Relaxed structures from a DFT study of aniline adsorbed on bare bixbyite Y2O3(111)

They can include metastable forms and reference structures, such as a clean host or a free molecule. Learned potentials proposed many of the starting structures, and made any amorphous part.

A slab (C6H7NO72Y48), relaxed in r2SCAN+rVV10 with the first 40 atoms held:
134
Lattice="14.9658 0 0 -7.4829 12.9608 0 0 0 29" pbc="T T F"
O -0.028 6.558 5
O -1.793 9.699 5
O 1.81 9.658 5.001
O 3.585 6.307 5.317
O -3.818 6.697 5.316
O 0.222 12.912 5.317
O 9.199 3.11 5.449
O 7.665 6.412 5.45
O 10.955 0.029 5.457
O 5.573 3.434 5.451
O 2.027 3.454 5.459
O 9.457 9.473 5.458
Y 7.277 2.026 5.811
Y 9.565 5.29 5.811
Y 5.596 5.64 5.811
Y -0.003 8.639 5.75
Y -1.866 5.791 5.893
Y 3.393 8.45 5.894
Y -1.538 11.675 5.894
Y 11.103 2.109 6.04
Y 3.754 2.286 6.041
Y 1.62 5.535 6.039
Y 7.582 8.562 6.041
Y -3.504 8.785 6.039
Y 1.873 11.597 6.039
Y 0.318 2.337 6.259
Y -5.621 11.512 6.259
Y 5.294 12.068 6.259
O 1.976 0.774 6.368
O 13.301 1.325 6.368
O 7.161 10.857 6.368
O 5.379 0.816 6.641
O 11.563 4.25 6.64
O 5.496 7.889 6.642
O -0.355 4.382 6.806
O 3.86 10.463 6.805
O -3.515 11.072 6.805
O -1.696 7.598 7.076
O 1.743 7.694 7.076
O -0.058 10.624 7.076
O 7.556 2.279 7.977
O 5.687 5.274 7.974
O 9.209 5.403 7.978
O 10.995 1.897 8.213
O 3.626 2.48 8.215
O 7.819 8.574 8.215
O 0.29 2.112 8.44
O 2.005 5.124 8.357
O -4.047 8.653 8.361
O -5.802 11.648 8.44
O 2.032 12.136 8.357
O 5.505 12.157 8.439
Y 2.133 0.875 8.841
Y 5.577 1.337 8.807
Y 13.136 1.411 8.828
Y 11.011 4.16 8.806
Y 5.845 7.455 8.813
Y 7.171 10.668 8.833
Y -0.007 4.33 9.019
Y 7.483 4.319 9.011
Y -3.744 10.796 9.019
Y 3.736 10.797 9.017
Y 9.109 1.179 9.224
Y 3.953 4.482 9.212
Y 1.827 7.223 9.209
Y 9.382 7.3 9.226
Y -2.134 7.754 9.204
Y 0.307 10.926 9.2
O -0.3 6.523 9.607
O 1.973 9.449 9.59
O -1.685 9.942 9.601
O -2.016 3.506 9.674
O 5.446 9.466 9.677
O -3.44 12.942 9.681
O 7.14 0.061 9.822
O 11.333 6.152 9.821
O 3.97 6.73 9.825
O 5.762 3.235 10.048
O 9.282 3.364 10.057
O 7.403 6.351 10.06
O 13.219 0.942 10.957
O 1.684 1.024 10.97
O 7.536 10.973 10.963
O 0.336 4.252 11.234
O -3.976 10.526 11.234
O 3.617 11.129 11.232
O 9.462 0.746 11.394
O 3.41 4.371 11.369
O 9.575 7.82 11.396
O 1.672 7.316 11.595
O -1.983 7.857 11.691
O 0.316 10.738 11.673
Y -0.308 6.299 11.816
Y 2.178 9.515 11.774
Y -1.867 10.081 11.779
Y 7.377 0.07 11.993
Y -1.635 3.096 11.974
Y 11.202 6.35 11.99
Y 3.823 6.512 12.019
Y 5.603 9.999 11.988
Y -3.987 12.811 11.996
Y 11.566 0.181 12.135
Y 1.878 2.876 12.126
Y 9.013 9.921 12.144
Y 9.364 2.995 12.222
Y 5.402 3.346 12.208
Y 7.673 6.607 12.225
Y 0 0 12.285
O 7.297 2.221 12.593
O -2.05 5.168 12.582
O 9.379 5.203 12.593
O 5.75 5.519 12.617
O 4.013 8.603 12.573
O -1.98 12.118 12.588
O 3.827 1.934 12.725
O 11.374 2.324 12.721
O 7.253 8.684 12.73
O -5.698 11.897 13.05
O 5.666 11.938 13.038
O 0 2.082 13.072
H 0.97 3.103 14.606
N 1.811 3.687 14.583
H -0.503 4.993 14.579
C 1.653 5.056 14.729
C 0.372 5.627 14.683
C 0.22 7.005 14.806
H -0.784 7.419 14.802
H 3.764 5.47 14.94
C 2.767 5.9 14.878
H 2.627 3.266 15.004
C 2.597 7.275 15.008
C 1.324 7.838 14.969
H 3.468 7.907 15.124
H 1.192 8.906 15.104

A slab (C6H7NO72Y48), relaxed in r2SCAN+rVV10 with the first 40 atoms held:
134
Lattice="14.9658 0 0 -7.4829 12.9608 0 0 0 29" pbc="T T F"
O -0.028 6.558 5
O -1.793 9.699 5
O 1.81 9.658 5.001
O 3.585 6.307 5.317
O -3.818 6.697 5.316
O 0.222 12.912 5.317
O 9.199 3.11 5.449
O 7.665 6.412 5.45
O 10.955 0.029 5.457
O 5.573 3.434 5.451
O 2.027 3.454 5.459
O 9.457 9.473 5.458
Y 7.277 2.026 5.811
Y 9.565 5.29 5.811
Y 5.596 5.64 5.811
Y -0.003 8.639 5.75
Y -1.866 5.791 5.893
Y 3.393 8.45 5.894
Y -1.538 11.675 5.894
Y 11.103 2.109 6.04
Y 3.754 2.286 6.041
Y 1.62 5.535 6.039
Y 7.582 8.562 6.041
Y -3.504 8.785 6.039
Y 1.873 11.597 6.039
Y 0.318 2.337 6.259
Y -5.621 11.512 6.259
Y 5.294 12.068 6.259
O 1.976 0.774 6.368
O 13.301 1.325 6.368
O 7.161 10.857 6.368
O 5.379 0.816 6.641
O 11.563 4.25 6.64
O 5.496 7.889 6.642
O -0.355 4.382 6.806
O 3.86 10.463 6.805
O -3.515 11.072 6.805
O -1.696 7.598 7.076
O 1.743 7.694 7.076
O -0.058 10.624 7.076
O 7.551 2.287 7.976
O 5.677 5.275 7.979
O 9.207 5.403 7.978
O 10.998 1.899 8.213
O 3.627 2.485 8.215
O 7.818 8.571 8.213
O 0.287 2.11 8.442
O 2.006 5.132 8.362
O -4.054 8.65 8.356
O -5.806 11.651 8.435
O 2.036 12.133 8.357
O 5.505 12.155 8.439
Y 2.138 0.878 8.831
Y 5.586 1.332 8.816
Y 13.13 1.407 8.847
Y 11.012 4.159 8.808
Y 5.85 7.452 8.805
Y 7.171 10.669 8.819
Y -0.002 4.32 9.02
Y 7.48 4.317 9.015
Y -3.747 10.797 9.013
Y 3.728 10.8 9.02
Y 9.106 1.178 9.22
Y 3.947 4.475 9.224
Y 1.827 7.239 9.206
Y 9.382 7.297 9.227
Y -2.143 7.76 9.197
Y 0.305 10.929 9.21
O -0.291 6.532 9.603
O 1.987 9.443 9.614
O -1.699 9.943 9.578
O -2.013 3.508 9.684
O 5.446 9.463 9.671
O -3.442 12.942 9.676
O 7.15 0.067 9.828
O 11.332 6.152 9.824
O 3.965 6.742 9.825
O 5.755 3.238 10.057
O 9.28 3.369 10.052
O 7.404 6.356 10.059
O 7.538 10.972 10.948
O 13.203 0.936 10.977
O 1.695 1.045 10.958
O 0.35 4.257 11.234
O -3.979 10.528 11.226
O 3.635 11.128 11.246
O 9.485 0.758 11.371
O 3.399 4.386 11.395
O 9.577 7.821 11.399
O 0.295 10.725 11.588
O 1.661 7.323 11.698
O -1.984 7.863 11.672
Y -0.322 6.303 11.781
Y 2.176 9.552 11.824
Y -1.867 10.086 11.757
Y 5.613 9.997 11.941
Y 7.42 0.048 12.035
Y -1.63 3.099 11.999
Y 11.206 6.351 11.995
Y 3.856 6.524 11.991
Y -3.974 12.814 11.991
Y 1.864 2.849 12.143
Y 9.017 9.926 12.138
Y 11.535 0.181 12.181
Y 9.365 2.995 12.214
Y 5.404 3.341 12.223
Y 7.681 6.611 12.225
Y 0.007 0.007 12.265
O 7.303 2.218 12.593
O -2.032 5.183 12.581
O 9.383 5.204 12.588
O 5.761 5.524 12.594
O 4.028 8.601 12.608
O -1.972 12.119 12.58
O 3.816 1.94 12.723
O 11.373 2.333 12.741
O 7.246 8.693 12.724
O 0.024 2.077 13.037
O -5.693 11.901 13.029
O 5.706 11.925 13.062
H 5.148 10.995 14.63
H 4.41 9.462 14.678
H -0.17 10.321 14.735
C 9.304 0.09 14.843
H 2.03 9.189 14.837
C 1.97 10.273 14.783
C 0.739 10.913 14.753
C 0.642 12.306 14.776
H -0.331 12.786 14.817
H 9.253 1.172 14.907
C 3.17 11.021 14.875
C 3.064 12.434 14.879
H 11.448 0.064 15.019
N 4.379 10.423 15.006

A slab (C6H7NO72Y48), relaxed in r2SCAN+rVV10 with the first 40 atoms held:
134
Lattice="14.9658 0 0 -7.4829 12.9608 0 0 0 29" pbc="T T F"
O -0.028 6.558 5
O -1.793 9.699 5
O 1.81 9.658 5.001
O 3.585 6.307 5.317
O -3.818 6.697 5.316
O 0.222 12.912 5.317
O 9.199 3.11 5.449
O 7.665 6.412 5.45
O 10.955 0.029 5.457
O 5.573 3.434 5.451
O 2.027 3.454 5.459
O 9.457 9.473 5.458
Y 7.277 2.026 5.811
Y 9.565 5.29 5.811
Y 5.596 5.64 5.811
Y -0.003 8.639 5.75
Y -1.866 5.791 5.893
Y 3.393 8.45 5.894
Y -1.538 11.675 5.894
Y 11.103 2.109 6.04
Y 3.754 2.286 6.041
Y 1.62 5.535 6.039
Y 7.582 8.562 6.041
Y -3.504 8.785 6.039
Y 1.873 11.597 6.039
Y 0.318 2.337 6.259
Y -5.621 11.512 6.259
Y 5.294 12.068 6.259
O 1.976 0.774 6.368
O 13.301 1.325 6.368
O 7.161 10.857 6.368
O 5.379 0.816 6.641
O 11.563 4.25 6.64
O 5.496 7.889 6.642
O -0.355 4.382 6.806
O 3.86 10.463 6.805
O -3.515 11.072 6.805
O -1.696 7.598 7.076
O 1.743 7.694 7.076
O -0.058 10.624 7.076
O 7.555 2.281 7.978
O 5.685 5.273 7.976
O 9.21 5.402 7.979
O 10.994 1.9 8.212
O 3.625 2.482 8.213
O 7.819 8.573 8.214
O 0.288 2.111 8.439
O 2.003 5.126 8.357
O -4.045 8.653 8.362
O -5.802 11.652 8.442
O 2.032 12.141 8.355
O 5.507 12.158 8.436
Y 2.133 0.882 8.847
Y 5.576 1.339 8.808
Y 13.134 1.411 8.819
Y 11.008 4.163 8.805
Y 5.841 7.452 8.816
Y 7.171 10.665 8.831
Y 0.003 4.327 9.02
Y 7.479 4.32 9.014
Y -3.744 10.797 9.02
Y 3.738 10.803 9.012
Y 9.108 1.183 9.226
Y 3.948 4.481 9.22
Y 1.827 7.227 9.21
Y 9.382 7.3 9.224
Y -2.13 7.754 9.205
Y 0.306 10.932 9.197
O -0.301 6.514 9.614
O 1.974 9.456 9.578
O -1.684 9.943 9.602
O -2.014 3.508 9.671
O 5.443 9.466 9.677
O -3.442 12.945 9.684
O 7.141 0.066 9.824
O 11.336 6.151 9.825
O 3.963 6.73 9.828
O 5.758 3.235 10.052
O 9.283 3.366 10.059
O 7.407 6.354 10.057
O 13.214 0.943 10.948
O 1.689 1.055 10.978
O 7.538 10.966 10.958
O 0.334 4.245 11.245
O -3.974 10.525 11.234
O 3.622 11.138 11.225
O 9.465 0.751 11.399
O 3.395 4.364 11.371
O 9.579 7.82 11.395
O 1.656 7.338 11.588
O -1.974 7.856 11.698
O 0.316 10.743 11.671
Y -0.301 6.296 11.823
Y 2.183 9.53 11.756
Y -1.866 10.083 11.78
Y -1.635 3.097 11.941
Y 7.377 0.076 11.995
Y 11.203 6.355 11.992
Y 3.813 6.507 12.035
Y 5.599 9.991 11.991
Y -3.987 12.818 11.999
Y 11.568 0.185 12.138
Y 9.015 9.918 12.143
Y 1.87 2.876 12.18
Y 9.364 2.998 12.224
Y 5.392 3.349 12.214
Y 7.673 6.606 12.223
Y 7.483 12.947 12.266
O 7.295 2.228 12.588
O -2.05 5.168 12.609
O 9.385 5.205 12.594
O 5.751 5.523 12.592
O 3.996 8.605 12.579
O -1.981 12.124 12.581
O 3.815 1.94 12.741
O 11.386 2.335 12.723
O 7.253 8.682 12.723
O -5.699 11.897 13.038
O 5.667 11.936 13.029
O -0.011 2.053 13.062
H -0.527 3.01 14.627
H -1.482 4.417 14.674
H 1.558 7.948 14.737
C 2.921 4.857 14.843
C 0.443 6.121 14.782
C 2.868 6.251 14.778
H -0.525 6.613 14.836
C 1.614 6.865 14.754
H 3.772 6.851 14.819
C 1.764 4.091 14.877
H 3.883 4.359 14.906
C 0.489 4.708 14.873
H 1.824 3.015 15.015
N -0.636 3.962 15.002

A slab (C6H7NO72Y48), relaxed in r2SCAN+rVV10 with the first 40 atoms held:
134
Lattice="14.9658 0 0 -7.4829 12.9608 0 0 0 29" pbc="T T F"
O -0.028 6.558 5
O -1.793 9.699 5
O 1.81 9.658 5.001
O 3.585 6.307 5.317
O -3.818 6.697 5.316
O 0.222 12.912 5.317
O 9.199 3.11 5.449
O 7.665 6.412 5.45
O 10.955 0.029 5.457
O 5.573 3.434 5.451
O 2.027 3.454 5.459
O 9.457 9.473 5.458
Y 7.277 2.026 5.811
Y 9.565 5.29 5.811
Y 5.596 5.64 5.811
Y -0.003 8.639 5.75
Y -1.866 5.791 5.893
Y 3.393 8.45 5.894
Y -1.538 11.675 5.894
Y 11.103 2.109 6.04
Y 3.754 2.286 6.041
Y 1.62 5.535 6.039
Y 7.582 8.562 6.041
Y -3.504 8.785 6.039
Y 1.873 11.597 6.039
Y 0.318 2.337 6.259
Y -5.621 11.512 6.259
Y 5.294 12.068 6.259
O 1.976 0.774 6.368
O 13.301 1.325 6.368
O 7.161 10.857 6.368
O 5.379 0.816 6.641
O 11.563 4.25 6.64
O 5.496 7.889 6.642
O -0.355 4.382 6.806
O 3.86 10.463 6.805
O -3.515 11.072 6.805
O -1.696 7.598 7.076
O 1.743 7.694 7.076
O -0.058 10.624 7.076
O 7.554 2.28 7.979
O 5.681 5.272 7.978
O 9.211 5.4 7.978
O 10.994 1.897 8.213
O 3.626 2.483 8.216
O 7.82 8.574 8.214
O 0.288 2.111 8.439
O 2.008 5.125 8.36
O -4.043 8.651 8.357
O -5.803 11.649 8.441
O 2.032 12.139 8.357
O 5.506 12.157 8.437
Y 2.132 0.879 8.841
Y 5.574 1.34 8.809
Y 13.135 1.412 8.828
Y 11.01 4.158 8.806
Y 5.845 7.452 8.814
Y 7.17 10.666 8.834
Y -0.002 4.328 9.022
Y 7.479 4.319 9.015
Y -3.744 10.794 9.015
Y 3.74 10.801 9.013
Y 9.107 1.181 9.226
Y 3.948 4.481 9.229
Y 1.827 7.225 9.209
Y 9.387 7.298 9.22
Y -2.128 7.752 9.202
Y 0.306 10.93 9.197
O -0.293 6.524 9.594
O 1.975 9.453 9.581
O -1.683 9.941 9.599
O -2.015 3.508 9.678
O 5.443 9.463 9.681
O -3.441 12.94 9.677
O 7.137 0.062 9.823
O 11.34 6.147 9.822
O 3.968 6.732 9.833
O 7.416 6.357 10.047
O 5.758 3.235 10.059
O 9.28 3.363 10.06
O 13.212 0.939 10.955
O 1.684 1.042 10.969
O 7.533 10.968 10.962
O 0.339 4.247 11.242
O -3.976 10.52 11.228
O 3.623 11.133 11.226
O 9.456 0.745 11.398
O 3.398 4.374 11.392
O 9.586 7.817 11.394
O 1.665 7.336 11.611
O -1.982 7.854 11.695
O 0.316 10.738 11.675
Y -0.305 6.299 11.818
Y 2.183 9.529 11.758
Y -1.868 10.078 11.774
Y 7.369 0.074 11.995
Y -1.634 3.094 11.977
Y 11.209 6.343 11.99
Y 3.832 6.513 12.03
Y 5.599 9.993 11.998
Y -3.988 12.806 11.985
Y 11.563 0.182 12.137
Y 9.014 9.919 12.14
Y 1.865 2.864 12.164
Y 9.359 2.994 12.225
Y 5.388 3.352 12.222
Y 7.688 6.609 12.211
Y 7.479 12.956 12.277
O 7.29 2.223 12.605
O -2.043 5.163 12.629
O 9.389 5.201 12.596
O 5.777 5.532 12.562
O 3.994 8.609 12.609
O -1.984 12.112 12.588
O 3.823 1.917 12.704
O 11.371 2.324 12.722
O 7.255 8.682 12.73
O -0.001 2.07 13.049
O -5.699 11.894 13.041
O 5.663 11.935 13.037
N 0.126 6.223 14.408
H -0.685 5.617 14.516
C 1.361 5.618 14.715
H 2.459 7.48 14.699
H 0.566 3.605 14.781
C 2.515 6.402 14.816
C 1.452 4.231 14.864
H -0.017 7.104 14.884
C 2.692 3.642 15.112
C 3.745 5.803 15.073
H 4.632 6.422 15.143
H 2.757 2.566 15.22
C 3.84 4.421 15.213
H 4.8 3.958 15.415
